Relaxed crystal structures

Na2PdO3 (C2/m), relaxed in r2SCAN:
{"group": "C2/m", "cell": {"a": 5.374, "b": 9.308, "c": 5.59, "beta": 108.99}, "sites": [["Na", "2a", 0, 0, 0], ["Na", "2d", 0, 0.5, 0.5], ["Na", "4g", 0, 0.3411, 0], ["Pd", "4h", 0, 0.167, 0.5], ["O", "4i", 0.2088, 0, 0.7098], ["O", "8j", 0.2478, 0.1817, 0.2905]]}

K2PtO3 (C2/m), relaxed in r2SCAN:
{"group": "C2/m", "cell": {"a": 5.731, "b": 9.924, "c": 6.265, "beta": 108.34}, "sites": [["K", "2a", 0, 0, 0], ["K", "2d", 0, 0.5, 0.5], ["K", "4g", 0, 0.3448, 0], ["Pt", "4h", 0, 0.1668, 0.5], ["O", "4i", 0.1822, 0, 0.6839], ["O", "8j", 0.2446, 0.191, 0.3134]]}

Th2O3Te (P4/nmm), relaxed in r2SCAN:
{"group": "P4/nmm", "origin": 2, "cell": {"a": 3.991, "c": 14.743}, "sites": [["Th", "2c", 0.25, 0.25, 0.0947], ["Th", "2c", 0.25, 0.25, 0.7198], ["Te", "2c", 0.25, 0.25, 0.392], ["O", "2a", 0.75, 0.25, 0], ["O", "4f", 0.75, 0.25, 0.1883]]}

Th2SbO3 (I4/mmm), relaxed in r2SCAN:
{"group": "I4/mmm", "cell": {"a": 4.015, "c": 28.453}, "sites": [["Th", "4e", 0, 0, 0.2012], ["Th", "4e", 0, 0, 0.3948], ["Sb", "4e", 0, 0, 0.0484], ["O", "4d", 0, 0.5, 0.25], ["O", "8g", 0, 0.5, 0.1526]]}

Th2AsO3 (C2/m), relaxed in r2SCAN:
{"group": "C2/m", "cell": {"a": 5.594, "b": 5.679, "c": 12.839, "beta": 95.94}, "sites": [["Th", "4i", 0.2244, 0, 0.3907], ["Th", "4i", 0.6819, 0, 0.1747], ["As", "4i", 0.1511, 0, 0.0725], ["O", "4h", 0, 0.2503, 0.5], ["O", "8j", 0.9472, 0.2517, 0.2823]]}

Th2AsO3 (I4/mmm), relaxed in r2SCAN:
{"group": "I4/mmm", "cell": {"a": 3.971, "c": 26.842}, "sites": [["Th", "4e", 0, 0, 0.1979], ["Th", "4e", 0, 0, 0.4051], ["As", "4e", 0, 0, 0.0448], ["O", "4d", 0, 0.5, 0.25], ["O", "8g", 0, 0.5, 0.1461]]}
